Relaxed structures from a DFT study of an O vacancy near the interface of amorphous HfO2 on amorphous InGa3Zn2O8

They can include metastable forms and reference structures, such as a clean host or a free molecule. Learned potentials proposed many of the starting structures, and made any amorphous part.

A reaction's end (Ga30H2Hf40In10O159Zn20), relaxed in r2SCAN under constraints:
261
Lattice="11 0 0 0 11 0 0 0 25.96" pbc="T T T"
O 6.253 8.441 0.012
Ga 0.843 4.834 0.17
O 0.645 1.335 0.352
Ga 1.806 9.337 0.572
O 4.505 5.741 0.741
O 4.295 10.986 0.663
O 10.267 5.818 0.933
O 0.475 8.081 0.861
O 3.441 8.447 0.93
Zn 4.783 1.884 0.981
In 9.748 2.433 1.071
O 7.711 9.975 1.308
Zn 7.298 0.858 1.705
O 1.823 5.506 1.657
O 7.176 5.847 1.688
Zn 7.075 7.967 1.759
In 9.798 9.794 1.813
O 1.058 10.374 1.944
Ga 1.413 1.29 2.108
O 6.231 2.614 2.133
Zn 5.709 4.568 2.067
Ga 4.511 9.766 2.094
O 3.166 2.027 2.17
Ga 0.515 6.766 2.269
O 9.005 7.766 2.332
O 0.594 3.029 2.364
O 9.356 0.856 2.455
O 8.908 3.719 2.542
Ga 8.885 5.609 2.52
In 3.472 6.754 2.47
Zn 2.627 3.84 2.686
O 5.237 8.067 2.862
O 5.778 0.052 2.979
O 1.719 7.849 3.157
O 4.242 4.883 3.373
O 10.586 5.794 3.549
O 3.357 10.158 3.486
Zn 7.564 2.866 3.616
Zn 4.059 1.008 3.699
Ga 1.516 9.659 3.734
Ga 0.156 4.06 3.871
O 10.312 9.625 3.97
O 1.182 0.754 4.065
O 8.17 6.035 4.283
In 10.093 0.784 4.492
In 9.058 7.938 4.485
Ga 6.751 10.639 4.462
O 1.892 4.266 4.551
Ga 5.458 7.865 4.715
O 7.105 8.875 4.699
O 8.03 0.957 4.931
O 3.473 6.877 4.878
O 10.237 2.958 5.022
O 6.613 3.538 5.098
Ga 3.465 5.026 5.163
O 3.689 1.971 5.262
Ga 7.218 5.173 5.551
O 1.626 9.307 5.596
O 5.898 6.418 5.723
O 5.872 0.23 5.971
In 1.914 1.229 6.015
Ga 2.762 8.007 6.126
Zn 5.073 2.884 6.173
O 4.579 8.673 6.342
O 9.74 7.887 6.45
O 10.819 0.314 6.551
Zn 0.016 9.306 6.681
Ga 7.46 1.093 6.76
Ga 10.451 3.389 6.793
O 4.079 4.51 6.843
Ga 4.752 10.362 7.11
O 1.065 2.645 7.304
O 10.543 5.135 7.288
O 7.944 5.175 7.272
O 3.044 0.002 7.392
Zn 5.663 7.216 7.42
O 6.319 2.306 7.574
O 9.096 2.303 7.562
Ga 9.125 6.602 7.619
O 2.046 7.414 7.713
O 8.318 10.74 7.779
Ga 9.931 0.619 8.202
O 7.412 7.631 8.235
Zn 0.938 5.863 8.278
O 5.785 10.385 8.615
In 7.7 3.588 8.673
O 0.403 9.802 8.658
Ga 4.213 4.647 8.781
O 4.556 6.638 8.892
Ga 7.455 9.405 8.859
Ga 2.207 10.319 8.895
Zn 1.775 2.647 9.014
O 3.777 2.849 9.149
Zn 5.473 1.511 9.178
O 10.211 6.888 9.207
Ga 2.858 7.373 9.454
O 6.021 4.604 9.593
O 2.378 5.447 9.601
O 3.469 9.161 9.58
O 1.955 0.763 9.96
O 9.916 0.991 10.034
Ga 10.729 8.677 10.014
O 7.186 2.026 10.081
O 8.955 9.315 10.133
In 6.333 6.626 10.198
O 8.874 4.148 10.441
O 6.435 8.819 10.493
O 1.346 7.822 10.605
Ga 9.567 5.86 10.677
Ga 4.872 9.871 10.685
O 4.848 0.694 10.789
O 1.139 3.13 10.754
Ga 8.317 0.913 11.016
Zn 0.497 0.434 11.133
In 3.315 1.984 11.205
O 8.16 6.845 11.191
Ga 1.852 4.787 11.418
Zn 7.212 3.455 11.536
O 3.554 4.013 11.693
O 10.987 5.319 11.69
Ga 7.966 8.786 11.697
O 5.085 6.679 11.877
O 0.099 9.594 11.863
In 10.264 3.143 12.017
O 7.715 10.66 12.219
O 4.525 9.362 12.403
O 8.338 2.093 12.501
Ga 4.737 5.057 12.538
Ga 1.144 8.029 12.501
O 10.96 1.28 12.799
O 2.124 6.315 12.831
O 2.789 0.912 12.911
O 6.255 4.131 12.974
Zn 5.701 8.051 13.206
O 1.288 3.709 13.316
O 10.598 7.396 13.415
O 7.607 8.225 13.395
Zn 10.377 10.404 13.464
Zn 3.452 10.21 13.641
O 9.71 4.194 13.815
Hf 0.26 5.508 13.876
Hf 7.419 0.796 14.088
Hf 1.536 1.916 14.085
O 2.105 8.61 14.076
O 4.322 5.232 14.391
Zn 8.926 7.421 14.551
O 5.724 2.022 14.702
Hf 3.189 6.913 14.721
O 8.942 10.674 14.736
Hf 5.788 4.019 15.041
O 4.93 7.932 14.987
O 0.572 10.844 15.044
O 8.446 2.125 15.34
O 6.135 10.602 15.266
O 1.677 5.647 15.376
O 3.001 2.393 15.48
O 3.314 10.547 15.543
O 7.375 5.055 15.596
O 10.096 5.935 15.627
O 0.323 2.271 15.702
Hf 9.181 4.054 15.833
Hf 9.948 0.857 16.101
Hf 4.613 0.969 16.101
O 7.967 7.868 16.181
Hf 1.559 9.461 16.155
Hf 6.179 8.85 16.438
O 2.697 7.66 16.61
O 10.999 8.103 16.708
O 5.43 3.982 17.038
Hf 1.834 2.996 17.114
O 10.987 4.128 17.089
Hf 0.701 6.202 17.09
O 10.191 10.39 17.48
O 5.971 1.212 17.586
O 5.498 7.184 17.576
O 8.461 4.271 17.733
Hf 6.883 5.609 17.807
Hf 9.155 8.497 17.756
O 9.507 1.847 17.883
O 3.53 1.895 17.869
O 4.953 9.717 17.917
O 7.526 9.713 17.904
O 2.17 10.04 17.911
O 2.206 4.82 18.023
O 1.087 1.707 18.441
Hf 3.687 8.082 18.436
O 8.268 6.837 18.703
Hf 5.288 2.836 18.779
Hf 10.095 3.601 18.919
O 10.778 5.767 18.938
O 1.666 7.514 19.014
Hf 10.106 0.438 19.227
Hf 6.433 10.963 19.212
Hf 2.718 0.487 19.278
O 6.193 4.716 19.468
O 10.142 8.448 19.56
O 3.84 6.432 19.666
O 6.932 2.091 19.768
Hf 1.765 5.603 19.919
O 4.653 0.927 19.954
O 3.276 9.427 20.096
O 8.396 10.873 20.123
O 0.786 10.842 20.221
O 0.747 3.831 20.303
O 8.94 4.449 20.346
O 4.258 3.455 20.454
Hf 9.468 6.494 20.465
Hf 0.967 8.787 20.531
O 6.166 9.775 20.922
O 2.411 1.612 21.059
Hf 7.441 3.383 21.224
Hf 4.692 5.367 21.215
O 0.4 6.791 21.287
O 8.062 7.71 21.32
H 9.508 1.264 21.367
Hf 0.569 2.152 21.408
O 2.638 5.586 21.75
Hf 8.127 9.648 21.803
Hf 4.383 9.085 21.861
H 9.807 0.991 22.037
Hf 4.191 2.035 22.026
O 6.577 4.995 22.028
O 5.269 7.226 22.017
O 10.301 9.447 21.955
O 2.28 8.449 22.152
O 6.183 2.166 22.489
O 9.105 5.777 22.525
O 4.23 10.989 22.528
O 8.603 2.856 22.821
O 4.209 3.996 22.924
O 0.397 3.368 23.039
Hf 7.222 6.746 22.977
Hf 1.628 6.774 23.086
O 0.564 0.841 23.238
O 7.147 8.784 23.456
O 8.712 10.761 23.499
Hf 9.679 4.311 23.764
Hf 10.716 10.118 23.775
O 3.182 1.726 24.028
O 0.355 8.185 24.005
O 4.27 8.934 24.015
Hf 7.086 2.232 24.379
O 3.089 6.372 24.418
O 0.281 5.765 24.477
O 5.779 5.992 24.478
Hf 1.262 2.18 24.622
Hf 3.923 10.864 24.567
O 6.077 0.336 24.682
Hf 4.13 4.501 24.811
O 8.386 6.765 24.788
O 8.044 3.967 24.985
O 1.937 10.257 24.972
Hf 7.509 9.982 25.142
O 5.431 3.026 25.405
O 2.312 3.833 25.449
Hf 10.174 7.333 25.4
Hf 4.622 7.477 25.365
O 10.658 3.483 25.478
O 9.619 9.423 25.515
Zn 7.225 5.494 25.784
O 8.205 1.317 25.861

A reaction's end (Ga30H2Hf40In10O159Zn20), relaxed in r2SCAN:
261
Lattice="11 0 0 0 11 0 0 0 25.96" pbc="T T T"
O 6.26 8.409 0.009
Ga 0.829 4.82 0.192
O 0.641 1.338 0.438
Ga 1.795 9.34 0.584
O 4.485 5.748 0.748
O 4.239 10.968 0.696
O 10.268 5.818 0.928
O 0.453 8.089 0.879
O 3.425 8.437 0.92
Zn 4.733 1.837 1.109
In 9.77 2.406 1.109
O 7.72 9.943 1.306
O 7.197 5.775 1.582
Zn 7.304 0.823 1.749
O 1.803 5.507 1.679
Zn 7.07 7.915 1.742
In 9.796 9.764 1.831
Zn 5.69 4.563 2.033
O 1.06 10.357 1.973
Ga 4.498 9.744 2.111
Ga 1.399 1.283 2.178
O 6.217 2.605 2.167
O 3.143 2.01 2.259
Ga 0.493 6.76 2.282
O 8.977 7.732 2.337
O 0.588 3.041 2.411
O 9.348 0.825 2.478
O 8.894 3.703 2.543
Ga 8.868 5.591 2.506
In 3.453 6.747 2.464
Zn 2.606 3.843 2.708
O 5.242 8.046 2.846
O 5.771 0.033 2.99
O 1.703 7.833 3.17
O 4.237 4.883 3.373
O 3.359 10.121 3.522
Zn 7.541 2.878 3.63
O 10.55 5.799 3.564
Ga 1.503 9.639 3.745
Zn 4.045 0.963 3.772
Ga 0.143 4.075 3.907
O 10.288 9.601 3.981
O 1.162 0.745 4.088
O 8.102 6.018 4.25
In 10.072 0.771 4.509
In 9.027 7.91 4.486
Ga 6.74 10.633 4.487
O 1.878 4.299 4.575
Ga 5.435 7.858 4.709
O 7.082 8.868 4.715
O 8.016 0.953 4.945
O 3.481 6.898 4.867
O 10.213 2.96 5.037
O 6.604 3.522 5.131
Ga 3.467 5.043 5.16
O 3.661 1.981 5.292
Ga 7.192 5.168 5.565
O 1.6 9.312 5.599
O 5.885 6.426 5.736
O 5.85 0.254 5.975
In 1.878 1.254 6.036
Ga 2.749 8.023 6.112
Zn 5.05 2.888 6.202
O 4.559 8.692 6.337
O 9.709 7.888 6.447
O 10.799 0.325 6.552
Zn 10.987 9.309 6.673
Ga 7.46 1.117 6.772
Ga 10.401 3.397 6.809
O 4.07 4.534 6.836
Ga 4.719 10.382 7.105
O 1.02 2.663 7.317
O 10.504 5.15 7.281
O 7.92 5.175 7.285
O 3.011 0.02 7.393
Zn 5.632 7.244 7.419
O 6.306 2.312 7.596
O 9.069 2.305 7.591
Ga 9.091 6.612 7.625
O 2.004 7.442 7.686
O 8.309 10.757 7.792
Ga 9.936 0.611 8.228
O 7.387 7.644 8.233
Zn 0.894 5.897 8.254
O 5.769 10.387 8.598
In 7.669 3.602 8.718
O 0.352 9.852 8.651
Ga 4.188 4.683 8.766
O 4.52 6.676 8.889
Ga 7.43 9.42 8.853
Ga 2.166 10.364 8.901
Zn 1.724 2.687 9.024
O 3.738 2.885 9.114
Zn 5.499 1.491 9.177
O 10.174 6.916 9.205
Ga 2.818 7.412 9.419
O 3.436 9.193 9.545
O 5.978 4.634 9.562
O 2.334 5.492 9.562
O 1.931 0.806 9.971
Ga 10.686 8.722 10.014
O 9.932 1.018 10.062
O 7.17 2.049 10.129
O 8.913 9.362 10.136
In 6.331 6.64 10.166
O 8.813 4.175 10.488
O 6.399 8.829 10.483
O 1.316 7.884 10.575
Ga 9.532 5.879 10.681
Ga 4.838 9.877 10.66
O 4.816 0.694 10.751
O 1.113 3.188 10.763
Ga 8.316 0.911 11.004
In 3.348 2.071 11.135
Zn 0.522 0.497 11.207
O 8.142 6.888 11.189
Ga 1.829 4.884 11.374
O 3.507 4.096 11.649
Zn 7.262 3.455 11.665
O 10.974 5.372 11.661
Ga 7.919 8.819 11.697
O 0.062 9.648 11.84
O 5.173 6.63 11.891
In 10.329 3.119 12.059
O 7.643 10.694 12.206
O 4.45 9.338 12.365
O 8.433 2.061 12.511
Ga 4.786 5.01 12.524
Ga 1.128 8.1 12.475
O 2.072 6.384 12.773
O 2.919 1.089 12.888
O 0.103 1.296 12.94
O 6.054 3.811 13.049
Zn 5.669 8.053 13.175
O 1.21 3.769 13.359
O 10.58 7.476 13.39
O 7.572 8.265 13.397
Zn 10.33 10.439 13.464
Zn 3.434 10.308 13.559
O 9.577 4.294 13.69
Hf 0.18 5.561 13.83
O 2.117 8.675 14.035
Hf 7.416 0.851 14.078
Hf 1.768 2.066 14.153
O 4.224 5.274 14.3
Zn 8.98 7.597 14.533
Hf 3.134 6.934 14.644
O 8.844 10.697 14.745
O 5.724 1.869 14.917
O 4.9 7.91 14.948
O 0.285 10.517 15.138
Hf 5.295 3.813 15.178
O 6.161 10.476 15.205
O 8.553 2.159 15.306
O 1.604 5.725 15.286
O 3.054 10.89 15.364
O 3.155 2.912 15.474
Hf 8.856 4.188 15.631
O 7.009 4.941 15.559
O 10.002 5.952 15.57
O 0.694 1.897 15.861
Hf 9.962 0.821 16.121
Hf 1.575 9.432 16.122
O 8.031 7.866 16.181
Hf 4.743 0.571 16.282
Hf 6.203 8.739 16.342
O 2.664 7.635 16.57
O 10.97 8.105 16.775
O 10.991 4.058 16.91
Hf 0.634 6.185 17.009
Hf 1.898 2.983 17.182
O 5.284 3.983 17.174
O 4.798 9.785 17.437
O 8.414 4.337 17.61
O 5.467 7.209 17.58
O 10.002 10.407 17.606
O 6.055 1.197 17.723
Hf 6.767 5.592 17.823
Hf 9.105 8.512 17.819
O 2.278 10.077 17.822
O 3.522 1.776 17.857
O 9.577 1.875 17.867
O 2.145 4.838 18
O 7.377 9.624 18.014
Hf 3.656 8.106 18.392
O 1.079 1.763 18.679
Hf 10.051 3.718 18.738
O 8.158 6.825 18.713
O 10.73 5.797 18.834
Hf 5.273 2.806 18.858
O 1.679 7.556 19.056
Hf 6.603 0.037 19.342
Hf 2.723 0.445 19.327
Hf 10.26 0.559 19.295
O 6.096 4.73 19.485
O 3.835 6.416 19.619
O 10.058 8.353 19.619
O 6.98 2.149 19.872
Hf 1.769 5.632 19.9
O 4.68 0.968 20.045
O 3.6 9.434 19.992
O 0.943 10.543 19.953
H 9.956 2.306 20.12
O 8.835 4.505 20.165
O 8.493 10.919 20.163
O 0.643 3.935 20.298
O 4.148 3.436 20.448
Hf 9.404 6.459 20.429
Hf 0.842 8.695 20.581
O 6.258 9.825 20.985
H 10.462 0.81 21.197
O 2.305 1.573 21.205
Hf 4.722 5.342 21.154
Hf 7.614 3.364 21.325
O 0.373 6.688 21.306
O 8.083 7.704 21.363
Hf 0.453 2.362 21.548
O 2.674 5.582 21.725
Hf 4.45 9.061 21.837
Hf 8.191 9.657 21.833
Hf 4.159 1.996 22.006
O 6.605 4.961 22.002
O 5.304 7.198 21.994
O 10.339 9.439 21.983
O 2.332 8.416 22.059
O 9.302 2.873 22.361
O 9.097 5.702 22.478
O 6.342 2.188 22.607
O 4.27 10.965 22.552
O 4.242 3.934 22.93
Hf 7.238 6.702 22.966
Hf 1.663 6.766 23.054
O 0.734 3.501 23.181
O 0.447 0.959 23.351
O 7.165 8.757 23.471
O 8.718 10.756 23.524
Hf 9.831 4.292 23.694
Hf 10.721 10.165 23.796
O 0.409 8.203 24.001
O 4.244 8.885 24.016
O 3.229 1.69 24.083
O 3.102 6.334 24.406
O 0.31 5.774 24.479
O 5.791 5.948 24.488
Hf 6.876 2.178 24.566
O 8.02 3.886 24.616
Hf 3.912 10.807 24.584
Hf 1.334 2.151 24.709
O 6.042 0.261 24.759
Hf 4.092 4.504 24.794
O 8.426 6.73 24.766
O 1.897 10.287 24.985
Hf 7.525 9.926 25.145
Hf 10.207 7.335 25.376
Hf 4.639 7.442 25.374
O 5.353 3.028 25.545
O 10.634 3.473 25.496
O 9.632 9.417 25.512
O 2.334 3.823 25.551
Zn 7.316 5.377 25.687
O 8.169 1.363 25.936

A reaction's end (Ga30H2Hf40In10O159Zn20), relaxed in HSE06 under constraints:
261
Lattice="11 0 0 0 11 0 0 0 25.96" pbc="T T T"
O 6.25 8.443 0.012
Ga 0.838 4.844 0.153
O 0.646 1.346 0.362
Ga 1.799 9.341 0.579
O 4.497 5.755 0.734
O 4.302 10.991 0.662
O 10.264 5.831 0.924
O 0.471 8.085 0.859
O 3.437 8.457 0.924
Zn 4.772 1.892 0.988
In 9.755 2.438 1.079
O 7.721 9.979 1.291
O 1.816 5.506 1.641
Zn 7.301 0.86 1.689
O 7.178 5.846 1.688
Zn 7.071 7.968 1.758
In 9.786 9.798 1.822
O 1.043 10.375 1.95
Ga 1.405 1.288 2.118
O 6.226 2.618 2.135
Zn 5.702 4.579 2.069
Ga 4.505 9.773 2.092
O 3.153 2.028 2.177
Ga 0.514 6.763 2.259
O 8.997 7.774 2.344
O 0.587 3.019 2.38
O 9.356 0.86 2.459
O 8.911 3.726 2.537
Ga 8.885 5.615 2.526
In 3.465 6.76 2.453
Zn 2.609 3.846 2.683
O 5.219 8.072 2.862
O 5.775 0.05 2.978
O 1.724 7.845 3.138
O 4.221 4.903 3.363
O 10.589 5.787 3.532
O 3.343 10.165 3.472
Zn 7.559 2.88 3.609
Zn 4.043 1.009 3.701
Ga 1.513 9.653 3.728
Ga 0.149 4.059 3.873
O 10.289 9.63 3.967
O 1.172 0.747 4.08
O 8.186 6.04 4.294
In 10.088 0.781 4.493
O 1.884 4.273 4.549
In 9.038 7.952 4.489
Ga 6.744 10.643 4.46
Ga 5.443 7.867 4.711
O 7.089 8.879 4.684
O 8.028 0.945 4.94
O 3.47 6.886 4.882
O 10.244 2.954 5.028
O 6.611 3.559 5.09
Ga 3.45 5.041 5.154
O 3.684 1.953 5.28
Ga 7.22 5.186 5.554
O 1.607 9.285 5.581
O 5.903 6.432 5.719
O 5.867 0.227 5.968
In 1.906 1.234 6.018
Ga 2.759 8.013 6.124
Zn 5.071 2.897 6.167
O 4.571 8.68 6.333
O 9.726 7.888 6.445
O 10.801 0.312 6.558
Zn 0.011 9.308 6.687
Ga 7.443 1.086 6.757
Ga 10.451 3.39 6.796
O 4.071 4.521 6.829
Ga 4.742 10.364 7.104
O 1.052 2.626 7.312
O 10.547 5.134 7.286
O 7.951 5.176 7.272
Zn 5.661 7.224 7.418
O 3.029 10.988 7.382
O 6.323 2.309 7.57
O 9.092 2.321 7.57
Ga 9.127 6.603 7.615
O 2.054 7.413 7.709
O 8.302 10.752 7.785
Ga 9.906 0.643 8.19
O 7.407 7.637 8.23
Zn 0.932 5.881 8.275
O 5.779 10.382 8.602
In 7.692 3.596 8.676
O 0.42 9.785 8.662
Ga 4.215 4.659 8.767
O 4.551 6.647 8.893
Ga 7.449 9.403 8.854
Ga 2.208 10.325 8.898
Zn 1.784 2.647 9.017
Zn 5.479 1.522 9.182
O 3.778 2.867 9.153
O 10.203 6.882 9.208
Ga 2.854 7.378 9.448
O 6.019 4.628 9.559
O 2.378 5.451 9.597
O 3.459 9.165 9.591
O 1.959 0.768 9.963
O 9.904 0.978 10.021
Ga 10.731 8.675 10.011
O 7.182 2.048 10.093
O 8.955 9.306 10.124
In 6.324 6.631 10.197
O 8.871 4.151 10.444
O 6.431 8.824 10.483
O 1.342 7.812 10.605
Ga 9.561 5.858 10.678
Ga 4.868 9.873 10.683
O 4.833 0.692 10.773
O 1.125 3.14 10.752
Ga 8.316 0.933 11.014
Zn 0.485 0.434 11.118
In 3.319 1.985 11.203
O 8.151 6.847 11.168
Ga 1.848 4.79 11.405
Zn 7.25 3.472 11.564
O 3.54 4.006 11.701
O 10.982 5.321 11.693
Ga 7.961 8.798 11.678
O 5.101 6.658 11.882
O 0.103 9.588 11.853
In 10.288 3.147 12.038
O 7.713 10.678 12.208
O 4.535 9.363 12.398
O 8.371 2.096 12.501
Ga 4.729 5.044 12.541
Ga 1.143 8.021 12.497
O 10.991 1.282 12.798
O 2.121 6.311 12.83
O 2.816 0.931 12.915
O 6.235 4.108 12.983
Zn 5.708 8.048 13.2
O 1.282 3.707 13.326
O 10.606 7.395 13.419
O 7.615 8.234 13.368
Zn 10.407 10.414 13.464
Zn 3.453 10.209 13.631
O 9.716 4.197 13.818
Hf 0.266 5.509 13.877
Hf 7.432 0.791 14.093
Hf 1.557 1.919 14.09
O 2.112 8.604 14.067
O 4.321 5.231 14.391
Zn 8.931 7.447 14.538
O 5.743 2.018 14.722
Hf 3.193 6.914 14.72
O 8.957 10.68 14.728
O 4.938 7.924 14.984
Hf 5.775 4.013 15.052
O 0.577 10.826 15.054
O 8.472 2.12 15.339
O 6.148 10.601 15.272
O 1.679 5.662 15.374
O 3.021 2.4 15.486
O 3.317 10.551 15.538
O 7.364 5.041 15.605
O 10.103 5.928 15.627
O 0.362 2.245 15.716
Hf 9.175 4.059 15.831
Hf 9.962 0.851 16.103
Hf 4.623 0.96 16.108
O 7.981 7.887 16.172
Hf 1.577 9.45 16.159
Hf 6.182 8.84 16.444
O 2.713 7.665 16.607
O 0.009 8.097 16.719
Hf 1.841 2.984 17.121
O 5.434 3.976 17.051
O 10.985 4.114 17.083
Hf 0.693 6.186 17.087
O 10.168 10.387 17.487
O 5.97 1.201 17.597
O 5.511 7.173 17.576
O 8.467 4.267 17.732
Hf 6.881 5.589 17.819
Hf 9.156 8.491 17.759
O 9.524 1.844 17.88
O 3.533 1.885 17.871
O 4.954 9.701 17.915
O 7.517 9.691 17.917
O 2.175 10.034 17.913
O 2.193 4.816 18.018
O 1.097 1.697 18.449
Hf 3.691 8.07 18.441
O 8.272 6.827 18.698
Hf 5.288 2.819 18.79
Hf 10.099 3.597 18.922
O 10.783 5.756 18.941
O 1.675 7.506 19.019
Hf 10.111 0.441 19.229
Hf 6.433 10.95 19.217
Hf 2.715 0.48 19.282
O 6.203 4.689 19.478
O 10.144 8.432 19.563
O 3.841 6.411 19.661
O 6.927 2.075 19.783
Hf 1.765 5.598 19.917
O 4.649 0.922 19.954
O 3.286 9.415 20.096
O 8.402 10.866 20.122
O 0.788 10.829 20.217
O 0.748 3.826 20.304
O 8.941 4.443 20.345
O 4.262 3.449 20.461
Hf 9.468 6.488 20.461
Hf 0.964 8.777 20.529
O 6.173 9.775 20.927
O 2.409 1.606 21.065
Hf 7.434 3.386 21.221
Hf 4.686 5.362 21.222
O 0.404 6.787 21.285
O 8.069 7.706 21.323
H 9.507 1.268 21.375
Hf 0.57 2.152 21.413
O 2.636 5.589 21.749
Hf 8.134 9.642 21.8
Hf 4.387 9.087 21.864
H 9.808 0.984 22.04
Hf 4.191 2.031 22.029
O 6.57 4.998 22.028
O 5.265 7.226 22.011
O 10.306 9.444 21.956
O 2.28 8.447 22.146
O 6.178 2.181 22.499
O 9.099 5.77 22.52
O 4.236 10.989 22.535
O 8.597 2.856 22.819
O 4.2 3.994 22.923
O 0.396 3.362 23.044
Hf 7.218 6.746 22.971
Hf 1.628 6.779 23.081
O 0.555 0.845 23.248
O 7.143 8.784 23.445
O 8.718 10.744 23.5
Hf 9.676 4.307 23.757
Hf 10.719 10.116 23.774
O 3.176 1.721 24.031
O 0.364 8.188 24.008
O 4.266 8.938 24.013
Hf 7.079 2.248 24.386
O 3.09 6.376 24.414
O 0.276 5.769 24.469
O 5.775 6 24.478
Hf 1.26 2.183 24.629
Hf 3.925 10.866 24.571
O 6.09 0.341 24.689
Hf 4.125 4.511 24.804
O 8.387 6.784 24.777
O 8.038 3.985 24.967
O 1.942 10.265 24.986
Hf 7.511 9.972 25.131
O 5.421 3.038 25.409
O 2.307 3.839 25.439
Hf 10.176 7.339 25.396
Hf 4.619 7.482 25.363
O 10.655 3.487 25.482
O 9.624 9.423 25.513
Zn 7.236 5.514 25.778
O 8.21 1.354 25.868
